Relaxed crystal structures

Ta3Os (Fm-3m), relaxed in r2SCAN:
{"group": "Fm-3m", "cell": {"a": 6.438}, "sites": [["Os", "4a", 0, 0, 0], ["Ta", "4b", 0.5, 0.5, 0.5], ["Ta", "8c", 0.25, 0.25, 0.25]]}

Ta3B (Cmcm), relaxed in r2SCAN:
{"group": "Cmcm", "cell": {"a": 3.347, "b": 9.434, "c": 7.585}, "sites": [["Ta", "8f", 0, 0.1441, 0.0537], ["Ta", "4c", 0, 0.4413, 0.25], ["B", "4c", 0, 0.7334, 0.25]]}

Ta3Re (Pm-3n), relaxed in r2SCAN:
{"group": "Pm-3n", "cell": {"a": 5.166}, "sites": [["Ta", "6c", 0.25, 0, 0.5], ["Re", "2a", 0, 0, 0]]}
